Relaxed structures from a DFT study of WCl6 adsorbed on β-Si3N4(0001) with 6.0 NH2 and 6.0 NH per nm²

They can include metastable forms and reference structures, such as a clean host or a free molecule. Learned potentials proposed many of the starting structures, and made any amorphous part.

A slab (Cl6H45N69Si45W), relaxed in r2SCAN+rVV10 with the first 60 atoms held:
166
Lattice="13.1581 0 0 -6.5791 11.3953 0 0 0 30" pbc="T T F"
H 10.907 0.976 5
H 6.859 1.361 5
H 1.971 1.461 5
H 4.328 4.775 5
H 0.28 5.159 5
H 8.55 5.26 5
H -2.251 8.573 5
H 6.859 8.957 5
H 1.971 9.058 5
H 4.546 1.866 5.36
H -0.657 2.727 5.36
H 9.268 3.005 5.359
H -2.033 5.664 5.36
H 5.922 6.525 5.36
H 2.689 6.803 5.359
H 4.546 9.463 5.36
H -0.657 10.323 5.36
H -3.89 10.602 5.359
N 8.772 0 6.197
Si 10.487 0.212 6.197
Si 7.731 1.379 6.197
Si 1.52 2.207 6.197
N -0.203 2.392 6.197
N 4.609 2.426 6.197
N 8.752 2.779 6.197
N 2.193 3.798 6.197
Si 3.908 4.011 6.197
Si 1.152 5.177 6.197
Si 8.099 6.006 6.197
N -1.97 6.225 6.197
N 6.376 6.191 6.197
N 2.173 6.577 6.197
N -4.386 7.597 6.197
Si -2.672 7.809 6.197
Si 7.731 8.975 6.197
Si 1.52 9.804 6.197
N -0.203 9.989 6.197
N 4.609 10.023 6.197
N -4.406 10.375 6.197
N 4.386 0 7.649
N 10.985 1.02 7.649
N 1.97 1.372 7.649
N 6.782 1.406 7.649
Si 5.059 1.591 7.649
Si -1.152 2.42 7.649
Si 9.251 3.586 7.649
N -2.193 3.799 7.649
N 4.406 4.818 7.649
N 0.203 5.205 7.649
N 8.549 5.171 7.649
Si -1.52 5.389 7.649
Si 5.427 6.218 7.649
Si 2.672 7.384 7.649
N 4.386 7.597 7.649
N -2.173 8.617 7.649
N 1.97 8.969 7.649
N 6.782 9.003 7.649
Si 5.059 9.188 7.649
Si -1.152 10.017 7.649
Si -3.908 11.183 7.649
N 8.772 0 9.126
Si 10.493 0.2 9.106
Si 7.739 1.39 9.105
Si 1.505 2.209 9.105
N -0.22 2.391 9.094
N 4.618 2.414 9.092
N 8.759 2.793 9.094
N 2.193 3.799 9.126
Si 3.913 3.999 9.105
Si 1.159 5.189 9.106
Si 8.085 6.007 9.106
N -1.961 6.211 9.094
N 6.359 6.189 9.095
N 2.18 6.592 9.095
N -4.386 7.597 9.126
Si -2.666 7.796 9.105
Si 7.738 8.987 9.105
Si 1.506 9.805 9.105
N -0.219 9.988 9.092
N 4.619 10.01 9.095
N -4.4 10.39 9.092
N 4.386 0 10.636
N 10.988 1.002 10.558
N 1.951 1.378 10.555
N 6.796 1.42 10.555
Si 5.078 1.586 10.555
Si -1.165 2.407 10.56
Si 9.245 3.604 10.56
N -2.193 3.798 10.645
N 4.411 4.799 10.555
N 0.217 5.217 10.557
N 8.531 5.177 10.557
Si -1.502 5.385 10.56
Si 5.414 6.205 10.561
Si 2.667 7.402 10.561
N 4.386 7.597 10.644
N -2.169 8.598 10.555
N 1.95 8.974 10.555
N 6.797 9.018 10.555
Si 5.077 9.183 10.561
Si -1.166 10.003 10.555
Si -3.913 11.202 10.555
N -0.157 2.417 11.938
N 4.56 2.449 11.93
N 8.75 2.726 11.938
N 6.424 6.219 11.937
N -2.015 6.253 11.938
N 2.174 6.521 11.937
N -0.159 10.02 11.93
N 4.56 10.05 11.937
N -4.4 10.322 11.93
Si 10.476 0.227 12.027
Si 7.721 1.364 12.026
Si 1.537 2.207 12.026
Si 3.897 4.022 12.023
Si 1.144 5.16 12.027
Si 8.117 6.008 12.027
Si -2.68 7.825 12.026
Si 7.727 8.961 12.022
Si 1.534 9.808 12.022
N 8.771 0.001 12.177
N 2.193 3.796 12.177
N -4.384 7.598 12.177
H 4.167 1.818 12.628
H 9.498 2.691 12.63
H -0.501 3.082 12.63
H -2.419 5.622 12.63
H 2.911 6.506 12.64
H 6.068 6.865 12.64
H 4.179 9.419 12.64
H -3.658 10.297 12.628
H -0.509 10.676 12.628
N 10.911 1.127 13.433
N 6.722 1.291 13.43
N 2.098 1.377 13.43
N 4.353 4.902 13.425
N 0.148 5.088 13.433
N 8.68 5.182 13.433
N -2.242 8.726 13.43
N 6.737 8.918 13.425
N 2.068 8.973 13.425
H 1.77 0.436 13.592
H 11.89 1.321 13.583
H 6.072 2.045 13.593
H 8.358 4.237 13.585
H 5.326 5.106 13.588
H -0.51 5.839 13.582
H 1.757 8.027 13.585
H -1.263 8.912 13.592
H 6.074 9.659 13.586
H 10.467 0.815 14.286
H 7.202 1.028 14.279
H 2.083 1.923 14.28
H 3.871 4.68 14.284
H 0.641 4.862 14.286
H 8.633 5.723 14.285
H -2.707 8.44 14.28
H 7.173 8.617 14.285
H 2.112 9.499 14.284
Cl 5.996 6.622 15.841
Cl 2.738 6.694 15.847
Cl 4.429 9.478 15.852
W 4.39 7.594 17.2
Cl 4.345 5.705 18.501
Cl 6.047 8.491 18.508
Cl 2.785 8.572 18.514

A slab (Cl6H45N69Si45W), relaxed in r2SCAN+rVV10 with the first 60 atoms held:
166
Lattice="13.1581 0 0 -6.5791 11.3953 0 0 0 30" pbc="T T F"
H 10.907 0.976 5
H 6.859 1.361 5
H 1.971 1.461 5
H 4.328 4.775 5
H 0.28 5.159 5
H 8.55 5.26 5
H -2.251 8.573 5
H 6.859 8.957 5
H 1.971 9.058 5
H 4.546 1.866 5.36
H -0.657 2.727 5.36
H 9.268 3.005 5.359
H -2.033 5.664 5.36
H 5.922 6.525 5.36
H 2.689 6.803 5.359
H 4.546 9.463 5.36
H -0.657 10.323 5.36
H -3.89 10.602 5.359
N 8.772 0 6.197
Si 10.487 0.212 6.197
Si 7.731 1.379 6.197
Si 1.52 2.207 6.197
N -0.203 2.392 6.197
N 4.609 2.426 6.197
N 8.752 2.779 6.197
N 2.193 3.798 6.197
Si 3.908 4.011 6.197
Si 1.152 5.177 6.197
Si 8.099 6.006 6.197
N -1.97 6.225 6.197
N 6.376 6.191 6.197
N 2.173 6.577 6.197
N -4.386 7.597 6.197
Si -2.672 7.809 6.197
Si 7.731 8.975 6.197
Si 1.52 9.804 6.197
N -0.203 9.989 6.197
N 4.609 10.023 6.197
N -4.406 10.375 6.197
N 4.386 0 7.649
N 10.985 1.02 7.649
N 1.97 1.372 7.649
N 6.782 1.406 7.649
Si 5.059 1.591 7.649
Si -1.152 2.42 7.649
Si 9.251 3.586 7.649
N -2.193 3.799 7.649
N 4.406 4.818 7.649
N 0.203 5.205 7.649
N 8.549 5.171 7.649
Si -1.52 5.389 7.649
Si 5.427 6.218 7.649
Si 2.672 7.384 7.649
N 4.386 7.597 7.649
N -2.173 8.617 7.649
N 1.97 8.969 7.649
N 6.782 9.003 7.649
Si 5.059 9.188 7.649
Si -1.152 10.017 7.649
Si -3.908 11.183 7.649
N 8.772 0 9.125
Si 10.492 0.201 9.105
Si 7.738 1.39 9.106
Si 1.506 2.209 9.106
N -0.22 2.391 9.095
N 4.618 2.413 9.094
N 8.759 2.793 9.094
N 2.193 3.799 9.124
Si 3.913 3.999 9.106
Si 1.159 5.188 9.105
Si 8.085 6.006 9.106
N -1.962 6.211 9.093
N 6.36 6.189 9.094
N 2.181 6.591 9.092
N -4.386 7.596 9.126
Si -2.666 7.797 9.105
Si 7.738 8.986 9.106
Si 1.506 9.805 9.105
N -0.22 9.988 9.094
N 4.618 10.01 9.093
N -4.399 10.389 9.093
N 4.386 0.001 10.643
N 10.989 1.002 10.555
N 1.952 1.377 10.554
N 6.795 1.42 10.556
Si 5.076 1.588 10.561
Si -1.163 2.406 10.562
Si 9.246 3.602 10.561
N -2.193 3.798 10.645
N 4.411 4.8 10.556
N 0.216 5.22 10.553
N 8.53 5.175 10.557
Si -1.502 5.386 10.56
Si 5.415 6.204 10.56
Si 2.668 7.402 10.557
N 4.388 7.597 10.641
N -2.17 8.599 10.556
N 1.952 8.973 10.555
N 6.796 9.015 10.556
Si 5.077 9.183 10.558
Si -1.165 10.004 10.56
Si -3.913 11.201 10.559
N -0.156 2.415 11.939
N 4.564 2.455 11.938
N 8.752 2.723 11.937
N 6.422 6.215 11.939
N -2.02 6.253 11.934
N 2.176 6.522 11.931
N -0.158 10.012 11.936
N 4.562 10.05 11.934
N -4.406 10.319 11.933
Si 10.475 0.226 12.022
Si 7.722 1.361 12.025
Si 1.54 2.206 12.027
Si 3.896 4.027 12.027
Si 1.144 5.162 12.022
Si 8.116 6.006 12.027
Si -2.684 7.826 12.025
Si 7.721 8.96 12.026
Si 1.537 9.802 12.024
N 2.192 3.799 12.169
N 8.769 7.597 12.18
N 2.191 11.393 12.173
H 4.15 1.825 12.625
H 9.504 2.682 12.625
H -0.503 3.07 12.639
H -2.419 5.621 12.627
H 2.921 6.49 12.627
H 6.074 6.878 12.631
H 4.165 9.419 12.629
H -3.663 10.295 12.63
H -0.501 10.678 12.627
N 10.905 1.127 13.423
N 6.723 1.287 13.429
N 2.118 1.377 13.42
N 4.323 4.926 13.434
N 0.151 5.111 13.422
N 8.682 5.176 13.429
N -2.246 8.724 13.429
N 6.724 8.895 13.432
N 2.1 8.975 13.428
H 1.784 0.438 13.58
H 11.883 1.315 13.59
H 6.056 2.029 13.578
H 8.373 4.227 13.58
H 5.299 5.118 13.603
H -0.522 5.845 13.576
H 1.783 8.03 13.588
H -1.268 8.92 13.585
H 6.074 9.653 13.586
H 10.451 0.839 14.279
H 7.204 1.046 14.284
H 2.088 1.919 14.275
H 3.849 4.638 14.28
H 0.608 4.83 14.279
H 8.663 5.712 14.285
H -2.705 8.437 14.282
H 7.21 8.656 14.285
H 2.089 9.517 14.28
Cl -1.61 3.517 15.709
Cl -0.006 0.719 16.095
Cl 1.616 3.558 16.212
W -0.239 2.663 17.337
Cl 11.115 1.767 18.43
Cl -0.428 4.614 18.53
Cl 1.18 1.81 18.917

A slab (Cl6H45N69Si45W), relaxed in r2SCAN+rVV10 with the first 60 atoms held:
166
Lattice="13.1581 0 0 -6.5791 11.3953 0 0 0 30" pbc="T T F"
H 10.907 0.976 5
H 6.859 1.361 5
H 1.971 1.461 5
H 4.328 4.775 5
H 0.28 5.159 5
H 8.55 5.26 5
H -2.251 8.573 5
H 6.859 8.957 5
H 1.971 9.058 5
H 4.546 1.866 5.36
H -0.657 2.727 5.36
H 9.268 3.005 5.359
H -2.033 5.664 5.36
H 5.922 6.525 5.36
H 2.689 6.803 5.359
H 4.546 9.463 5.36
H -0.657 10.323 5.36
H -3.89 10.602 5.359
N 8.772 0 6.197
Si 10.487 0.212 6.197
Si 7.731 1.379 6.197
Si 1.52 2.207 6.197
N -0.203 2.392 6.197
N 4.609 2.426 6.197
N 8.752 2.779 6.197
N 2.193 3.798 6.197
Si 3.908 4.011 6.197
Si 1.152 5.177 6.197
Si 8.099 6.006 6.197
N -1.97 6.225 6.197
N 6.376 6.191 6.197
N 2.173 6.577 6.197
N -4.386 7.597 6.197
Si -2.672 7.809 6.197
Si 7.731 8.975 6.197
Si 1.52 9.804 6.197
N -0.203 9.989 6.197
N 4.609 10.023 6.197
N -4.406 10.375 6.197
N 4.386 0 7.649
N 10.985 1.02 7.649
N 1.97 1.372 7.649
N 6.782 1.406 7.649
Si 5.059 1.591 7.649
Si -1.152 2.42 7.649
Si 9.251 3.586 7.649
N -2.193 3.799 7.649
N 4.406 4.818 7.649
N 0.203 5.205 7.649
N 8.549 5.171 7.649
Si -1.52 5.389 7.649
Si 5.427 6.218 7.649
Si 2.672 7.384 7.649
N 4.386 7.597 7.649
N -2.173 8.617 7.649
N 1.97 8.969 7.649
N 6.782 9.003 7.649
Si 5.059 9.188 7.649
Si -1.152 10.017 7.649
Si -3.908 11.183 7.649
N 8.772 0 9.124
Si 10.492 0.2 9.106
Si 7.738 1.389 9.105
Si 1.506 2.208 9.106
N -0.22 2.391 9.094
N 4.617 2.413 9.093
N 8.76 2.792 9.093
N 2.192 3.799 9.124
Si 3.913 3.999 9.105
Si 1.159 5.188 9.106
Si 8.086 6.007 9.105
N -1.961 6.212 9.093
N 6.36 6.19 9.093
N 2.18 6.591 9.093
N -4.386 7.597 9.124
Si -2.666 7.798 9.106
Si 7.738 8.987 9.106
Si 1.506 9.805 9.106
N -0.219 9.988 9.094
N 4.618 10.01 9.094
N -4.399 10.39 9.094
N 4.386 0.001 10.646
N 10.989 1.002 10.556
N 1.953 1.378 10.556
N 6.794 1.417 10.553
Si 5.076 1.589 10.561
Si -1.164 2.406 10.561
Si 9.244 3.602 10.561
N -2.194 3.798 10.646
N 4.409 4.803 10.552
N 0.215 5.216 10.555
N 8.533 5.175 10.552
Si -1.504 5.385 10.56
Si 5.417 6.205 10.561
Si 2.667 7.4 10.56
N 4.387 7.597 10.646
N -2.169 8.601 10.555
N 1.954 8.973 10.555
N 6.796 9.015 10.556
Si 5.077 9.184 10.561
Si -1.164 10.005 10.56
Si -3.914 11.2 10.561
N -0.156 2.412 11.938
N 4.565 2.46 11.936
N 8.746 2.723 11.936
N 6.427 6.212 11.937
N -2.013 6.255 11.936
N 2.168 6.525 11.937
N -0.156 10.011 11.937
N 4.568 10.054 11.938
N -4.412 10.324 11.938
Si 10.476 0.229 12.026
Si 7.719 1.359 12.023
Si 1.539 2.208 12.026
Si 3.896 4.031 12.023
Si 1.141 5.161 12.024
Si 8.121 6.005 12.023
Si -2.681 7.826 12.024
Si 7.721 8.958 12.026
Si 1.539 9.803 12.024
N 2.191 3.799 12.171
N -4.385 7.598 12.171
N 2.193 11.394 12.171
H 4.167 1.829 12.632
H 9.491 2.694 12.632
H -0.502 3.075 12.631
H -2.426 5.624 12.624
H 2.922 6.481 12.624
H 6.08 6.872 12.632
H 4.167 9.423 12.631
H -3.665 10.293 12.631
H -0.495 10.685 12.624
N 10.904 1.132 13.43
N 6.71 1.263 13.415
N 2.107 1.386 13.43
N 4.316 4.953 13.414
N 0.144 5.083 13.428
N 8.71 5.18 13.414
N -2.25 8.729 13.428
N 6.726 8.877 13.43
N 2.106 8.979 13.428
H 1.79 0.445 13.605
H 11.878 1.328 13.604
H 6.053 2.01 13.583
H 8.392 4.236 13.581
H 5.292 5.15 13.582
H -0.52 5.826 13.585
H 1.795 8.031 13.584
H -1.274 8.933 13.584
H 6.068 9.622 13.604
H 10.416 0.879 14.278
H 7.189 1.019 14.271
H 2.133 1.935 14.278
H 3.866 4.662 14.271
H 0.625 4.83 14.28
H 8.679 5.715 14.272
H -2.708 8.439 14.28
H 7.189 8.581 14.278
H 2.083 9.521 14.28
Cl 5.01 2.757 16.037
Cl 8.263 2.97 16.036
Cl 6.452 5.681 16.03
W 6.575 3.806 17.389
Cl 6.705 1.931 18.699
Cl 4.882 4.637 18.69
Cl 8.138 4.862 18.69

A slab (Cl6H45N69Si45W), relaxed in r2SCAN+rVV10 with the first 60 atoms held:
166
Lattice="13.1581 0 0 -6.5791 11.3953 0 0 0 30" pbc="T T F"
H 10.907 0.976 5
H 6.859 1.361 5
H 1.971 1.461 5
H 4.328 4.775 5
H 0.28 5.159 5
H 8.55 5.26 5
H -2.251 8.573 5
H 6.859 8.957 5
H 1.971 9.058 5
H 4.546 1.866 5.36
H -0.657 2.727 5.36
H 9.268 3.005 5.359
H -2.033 5.664 5.36
H 5.922 6.525 5.36
H 2.689 6.803 5.359
H 4.546 9.463 5.36
H -0.657 10.323 5.36
H -3.89 10.602 5.359
N 8.772 0 6.197
Si 10.487 0.212 6.197
Si 7.731 1.379 6.197
Si 1.52 2.207 6.197
N -0.203 2.392 6.197
N 4.609 2.426 6.197
N 8.752 2.779 6.197
N 2.193 3.798 6.197
Si 3.908 4.011 6.197
Si 1.152 5.177 6.197
Si 8.099 6.006 6.197
N -1.97 6.225 6.197
N 6.376 6.191 6.197
N 2.173 6.577 6.197
N -4.386 7.597 6.197
Si -2.672 7.809 6.197
Si 7.731 8.975 6.197
Si 1.52 9.804 6.197
N -0.203 9.989 6.197
N 4.609 10.023 6.197
N -4.406 10.375 6.197
N 4.386 0 7.649
N 10.985 1.02 7.649
N 1.97 1.372 7.649
N 6.782 1.406 7.649
Si 5.059 1.591 7.649
Si -1.152 2.42 7.649
Si 9.251 3.586 7.649
N -2.193 3.799 7.649
N 4.406 4.818 7.649
N 0.203 5.205 7.649
N 8.549 5.171 7.649
Si -1.52 5.389 7.649
Si 5.427 6.218 7.649
Si 2.672 7.384 7.649
N 4.386 7.597 7.649
N -2.173 8.617 7.649
N 1.97 8.969 7.649
N 6.782 9.003 7.649
Si 5.059 9.188 7.649
Si -1.152 10.017 7.649
Si -3.908 11.183 7.649
N 8.771 0.001 9.126
Si 10.492 0.2 9.106
Si 7.737 1.39 9.106
Si 1.506 2.208 9.105
N -0.219 2.391 9.093
N 4.618 2.413 9.094
N 8.758 2.793 9.094
N 2.193 3.799 9.125
Si 3.913 3.999 9.106
Si 1.159 5.189 9.105
Si 8.086 6.007 9.106
N -1.962 6.211 9.092
N 6.36 6.189 9.094
N 2.18 6.592 9.094
N -4.386 7.597 9.124
Si -2.666 7.797 9.105
Si 7.739 8.987 9.106
Si 1.506 9.806 9.105
N -0.219 9.989 9.093
N 4.617 10.01 9.093
N -4.399 10.39 9.095
N 4.385 0 10.646
N 10.988 1.002 10.556
N 1.952 1.378 10.554
N 6.795 1.42 10.557
Si 5.075 1.587 10.561
Si -1.165 2.406 10.559
Si 9.244 3.603 10.561
N 10.964 3.797 10.642
N 4.411 4.801 10.556
N 0.215 5.218 10.555
N 8.531 5.176 10.556
Si -1.504 5.384 10.557
Si 5.416 6.206 10.561
Si 2.667 7.402 10.56
N 4.386 7.597 10.644
N -2.167 8.599 10.553
N 1.953 8.975 10.556
N 6.795 9.016 10.554
Si 5.077 9.184 10.559
Si -1.165 10.004 10.559
Si -3.914 11.2 10.563
N -0.157 2.418 11.934
N 4.562 2.455 11.938
N 8.748 2.728 11.939
N -2.018 6.25 11.931
N 6.423 6.214 11.938
N 2.169 6.526 11.937
N -0.154 10.017 11.934
N 4.56 10.051 11.933
N -4.411 10.323 11.94
Si 10.478 0.229 12.026
Si 7.721 1.363 12.027
Si 1.537 2.212 12.022
Si 3.897 4.028 12.025
Si 1.141 5.163 12.024
Si 8.118 6.008 12.027
Si -2.681 7.824 12.022
Si 7.72 8.959 12.027
Si 1.539 9.807 12.025
N 8.773 0.003 12.179
N 2.192 3.802 12.172
N -4.385 7.598 12.168
H 4.149 1.824 12.625
H 9.495 2.698 12.633
H -0.505 3.078 12.629
H -2.418 5.622 12.628
H 2.919 6.49 12.627
H 6.083 6.887 12.626
H 4.166 9.42 12.629
H -3.671 10.299 12.641
H -0.502 10.679 12.627
N 10.919 1.125 13.432
N 6.72 1.286 13.429
N 2.105 1.389 13.422
N 4.33 4.93 13.429
N 0.143 5.089 13.428
N 8.684 5.19 13.435
N -2.231 8.709 13.423
N 6.711 8.87 13.419
N 2.1 8.978 13.429
H 1.777 0.45 13.594
H 11.9 1.307 13.589
H 6.053 2.027 13.585
H 8.361 4.25 13.609
H 5.306 5.136 13.582
H -0.515 5.837 13.59
H 1.78 8.034 13.584
H -1.258 8.926 13.578
H 6.063 9.627 13.58
H 10.467 0.824 14.284
H 7.192 1.028 14.284
H 2.09 1.929 14.276
H 3.876 4.637 14.282
H 0.618 4.824 14.279
H 8.678 5.748 14.279
H -2.702 8.449 14.279
H 7.194 8.624 14.274
H 2.078 9.519 14.282
Cl -2.725 11.043 15.709
Cl -5.956 11.065 16.072
Cl -4.317 8.237 16.21
W -4.167 10.293 17.328
Cl 2.536 0.914 18.414
Cl -2.396 9.481 18.54
Cl 7.53 9.503 18.903

A slab (Cl6H45N69Si45W), relaxed in r2SCAN+rVV10 with the first 60 atoms held:
166
Lattice="13.1581 0 0 -6.5791 11.3953 0 0 0 30" pbc="T T F"
H 10.907 0.976 5
H 6.859 1.361 5
H 1.971 1.461 5
H 4.328 4.775 5
H 0.28 5.159 5
H 8.55 5.26 5
H -2.251 8.573 5
H 6.859 8.957 5
H 1.971 9.058 5
H 4.546 1.866 5.36
H -0.657 2.727 5.36
H 9.268 3.005 5.359
H -2.033 5.664 5.36
H 5.922 6.525 5.36
H 2.689 6.803 5.359
H 4.546 9.463 5.36
H -0.657 10.323 5.36
H -3.89 10.602 5.359
N 8.772 0 6.197
Si 10.487 0.212 6.197
Si 7.731 1.379 6.197
Si 1.52 2.207 6.197
N -0.203 2.392 6.197
N 4.609 2.426 6.197
N 8.752 2.779 6.197
N 2.193 3.798 6.197
Si 3.908 4.011 6.197
Si 1.152 5.177 6.197
Si 8.099 6.006 6.197
N -1.97 6.225 6.197
N 6.376 6.191 6.197
N 2.173 6.577 6.197
N -4.386 7.597 6.197
Si -2.672 7.809 6.197
Si 7.731 8.975 6.197
Si 1.52 9.804 6.197
N -0.203 9.989 6.197
N 4.609 10.023 6.197
N -4.406 10.375 6.197
N 4.386 0 7.649
N 10.985 1.02 7.649
N 1.97 1.372 7.649
N 6.782 1.406 7.649
Si 5.059 1.591 7.649
Si -1.152 2.42 7.649
Si 9.251 3.586 7.649
N -2.193 3.799 7.649
N 4.406 4.818 7.649
N 0.203 5.205 7.649
N 8.549 5.171 7.649
Si -1.52 5.389 7.649
Si 5.427 6.218 7.649
Si 2.672 7.384 7.649
N 4.386 7.597 7.649
N -2.173 8.617 7.649
N 1.97 8.969 7.649
N 6.782 9.003 7.649
Si 5.059 9.188 7.649
Si -1.152 10.017 7.649
Si -3.908 11.183 7.649
N 8.772 0 9.123
Si 10.492 0.2 9.108
Si 7.739 1.389 9.107
Si 1.506 2.209 9.107
N -0.22 2.391 9.094
N 4.618 2.413 9.092
N 8.759 2.793 9.094
N 2.193 3.799 9.123
Si 3.913 3.999 9.107
Si 1.159 5.188 9.108
Si 8.085 6.007 9.108
N -1.961 6.211 9.094
N 6.359 6.189 9.094
N 2.18 6.592 9.094
N -4.386 7.597 9.123
Si -2.667 7.797 9.107
Si 7.738 8.986 9.107
Si 1.507 9.805 9.107
N -0.219 9.988 9.092
N 4.619 10.01 9.094
N -4.399 10.39 9.092
N 4.386 0 10.637
N 10.988 1.003 10.556
N 1.952 1.378 10.555
N 6.796 1.419 10.555
Si 5.077 1.586 10.558
Si -1.164 2.406 10.562
Si 9.245 3.604 10.562
N -2.193 3.799 10.643
N 4.41 4.798 10.555
N 0.217 5.216 10.557
N 8.532 5.176 10.556
Si -1.502 5.386 10.562
Si 5.414 6.204 10.563
Si 2.666 7.403 10.563
N 4.386 7.597 10.642
N -2.169 8.598 10.555
N 1.95 8.975 10.555
N 6.797 9.017 10.555
Si 5.078 9.183 10.563
Si -1.165 10.003 10.558
Si -3.913 11.201 10.558
N -0.156 2.416 11.937
N 4.564 2.452 11.931
N 8.749 2.726 11.937
N 6.424 6.216 11.935
N -2.014 6.254 11.937
N 2.17 6.523 11.936
N -0.158 10.016 11.931
N 4.563 10.052 11.935
N -4.405 10.323 11.931
Si 10.476 0.227 12.028
Si 7.721 1.363 12.028
Si 1.539 2.207 12.027
Si 3.899 4.024 12.028
Si 1.144 5.16 12.029
Si 8.117 6.008 12.028
Si -2.681 7.826 12.028
Si 7.724 8.961 12.028
Si 1.535 9.805 12.028
N 8.771 0.001 12.173
N 2.193 3.797 12.172
N -4.385 7.598 12.172
H 4.176 1.823 12.632
H 9.494 2.696 12.633
H -0.5 3.08 12.631
H -2.413 5.625 12.633
H 2.906 6.51 12.641
H 6.067 6.859 12.641
H 4.182 9.422 12.641
H -3.666 10.3 12.632
H -0.51 10.666 12.632
N 10.91 1.127 13.433
N 6.724 1.29 13.431
N 2.1 1.38 13.43
N 4.343 4.911 13.424
N 0.147 5.082 13.433
N 8.681 5.183 13.433
N -2.246 8.727 13.43
N 6.735 8.904 13.424
N 2.08 8.977 13.424
H 1.769 0.442 13.602
H 11.889 1.316 13.586
H 6.077 2.045 13.603
H 8.353 4.24 13.589
H 5.309 5.125 13.61
H -0.504 5.838 13.592
H 1.78 8.034 13.61
H -1.268 8.908 13.603
H 6.065 9.633 13.609
H 10.466 0.813 14.285
H 7.199 1.012 14.278
H 2.104 1.93 14.278
H 0.639 4.846 14.284
H 3.826 4.751 14.275
H 8.633 5.726 14.284
H -2.726 8.456 14.278
H 7.134 8.539 14.276
H 2.188 9.507 14.276
Cl 5.996 6.607 15.876
Cl 2.726 6.704 15.877
Cl 4.443 9.483 15.872
W 4.389 7.599 17.24
Cl 6.06 8.491 18.531
Cl 2.779 8.594 18.533
Cl 4.33 5.723 18.551

A slab (Cl6H45N69Si45W), relaxed in r2SCAN+rVV10 with the first 60 atoms held:
166
Lattice="13.1581 0 0 -6.5791 11.3953 0 0 0 30" pbc="T T F"
H 10.907 0.976 5
H 6.859 1.361 5
H 1.971 1.461 5
H 4.328 4.775 5
H 0.28 5.159 5
H 8.55 5.26 5
H -2.251 8.573 5
H 6.859 8.957 5
H 1.971 9.058 5
H 4.546 1.866 5.36
H -0.657 2.727 5.36
H 9.268 3.005 5.359
H -2.033 5.664 5.36
H 5.922 6.525 5.36
H 2.689 6.803 5.359
H 4.546 9.463 5.36
H -0.657 10.323 5.36
H -3.89 10.602 5.359
N 8.772 0 6.197
Si 10.487 0.212 6.197
Si 7.731 1.379 6.197
Si 1.52 2.207 6.197
N -0.203 2.392 6.197
N 4.609 2.426 6.197
N 8.752 2.779 6.197
N 2.193 3.798 6.197
Si 3.908 4.011 6.197
Si 1.152 5.177 6.197
Si 8.099 6.006 6.197
N -1.97 6.225 6.197
N 6.376 6.191 6.197
N 2.173 6.577 6.197
N -4.386 7.597 6.197
Si -2.672 7.809 6.197
Si 7.731 8.975 6.197
Si 1.52 9.804 6.197
N -0.203 9.989 6.197
N 4.609 10.023 6.197
N -4.406 10.375 6.197
N 4.386 0 7.649
N 10.985 1.02 7.649
N 1.97 1.372 7.649
N 6.782 1.406 7.649
Si 5.059 1.591 7.649
Si -1.152 2.42 7.649
Si 9.251 3.586 7.649
N -2.193 3.799 7.649
N 4.406 4.818 7.649
N 0.203 5.205 7.649
N 8.549 5.171 7.649
Si -1.52 5.389 7.649
Si 5.427 6.218 7.649
Si 2.672 7.384 7.649
N 4.386 7.597 7.649
N -2.173 8.617 7.649
N 1.97 8.969 7.649
N 6.782 9.003 7.649
Si 5.059 9.188 7.649
Si -1.152 10.017 7.649
Si -3.908 11.183 7.649
N 8.771 0.001 9.124
Si 10.491 0.201 9.107
Si 7.737 1.39 9.108
Si 1.507 2.209 9.107
N -0.219 2.391 9.093
N 4.618 2.413 9.094
N 8.759 2.793 9.094
N 2.193 3.799 9.123
Si 3.913 3.999 9.107
Si 1.159 5.188 9.107
Si 8.086 6.007 9.107
N -1.962 6.211 9.092
N 6.36 6.189 9.093
N 2.18 6.592 9.093
N -4.386 7.597 9.121
Si -2.666 7.797 9.106
Si 7.739 8.986 9.107
Si 1.506 9.806 9.107
N -0.219 9.989 9.093
N 4.617 10.01 9.092
N -4.399 10.39 9.094
N 4.385 0 10.644
N 10.988 1.003 10.556
N 1.953 1.378 10.554
N 6.795 1.421 10.557
Si 5.076 1.587 10.563
Si -1.165 2.406 10.56
Si 9.244 3.604 10.562
N 10.964 3.797 10.641
N 4.411 4.801 10.556
N 0.216 5.217 10.554
N 8.531 5.176 10.556
Si -1.503 5.385 10.56
Si 5.417 6.205 10.562
Si 2.667 7.403 10.561
N 4.386 7.597 10.642
N -2.167 8.598 10.552
N 1.954 8.975 10.555
N 6.795 9.015 10.552
Si 5.078 9.184 10.56
Si -1.165 10.003 10.561
Si -3.915 11.2 10.565
N -0.157 2.416 11.934
N 4.563 2.455 11.938
N 8.747 2.728 11.939
N 6.423 6.213 11.938
N -2.015 6.252 11.932
N 2.168 6.526 11.936
N -0.153 10.016 11.932
N 4.561 10.053 11.931
N -4.414 10.324 11.94
Si 10.479 0.229 12.028
Si 7.72 1.363 12.03
Si 1.538 2.21 12.026
Si 3.897 4.028 12.026
Si 1.141 5.162 12.026
Si 8.119 6.008 12.029
Si -2.679 7.826 12.027
Si 7.719 8.958 12.028
Si 1.54 9.807 12.026
N 8.773 0.003 12.177
N 2.192 3.802 12.169
N -4.385 7.598 12.162
H 4.15 1.824 12.625
H 9.491 2.703 12.636
H -0.508 3.07 12.633
H -2.412 5.624 12.631
H 2.915 6.493 12.629
H 6.086 6.887 12.626
H 4.176 9.422 12.633
H -3.675 10.3 12.642
H -0.505 10.67 12.631
N 10.919 1.125 13.434
N 6.721 1.284 13.43
N 2.111 1.391 13.423
N 4.328 4.931 13.429
N 0.144 5.087 13.429
N 8.687 5.194 13.436
N -2.239 8.716 13.421
N 6.709 8.863 13.417
N 2.101 8.979 13.43
H 1.792 0.452 13.608
H 11.901 1.297 13.598
H 6.052 2.022 13.593
H 8.359 4.257 13.62
H 5.303 5.14 13.586
H -0.512 5.835 13.597
H 1.777 8.037 13.591
H -1.27 8.931 13.596
H 6.072 9.628 13.585
H 10.459 0.83 14.284
H 7.184 1.009 14.284
H 2.122 1.933 14.276
H 3.869 4.645 14.282
H 0.613 4.809 14.279
H 8.696 5.756 14.276
H -2.741 8.504 14.273
H 7.197 8.619 14.271
H 2.091 9.522 14.282
Cl -2.752 11.045 15.781
Cl -5.989 11.055 16.065
Cl -4.342 8.216 16.182
W -4.231 10.254 17.361
Cl 2.445 0.855 18.486
Cl -2.49 9.416 18.595
Cl 7.425 9.419 18.871
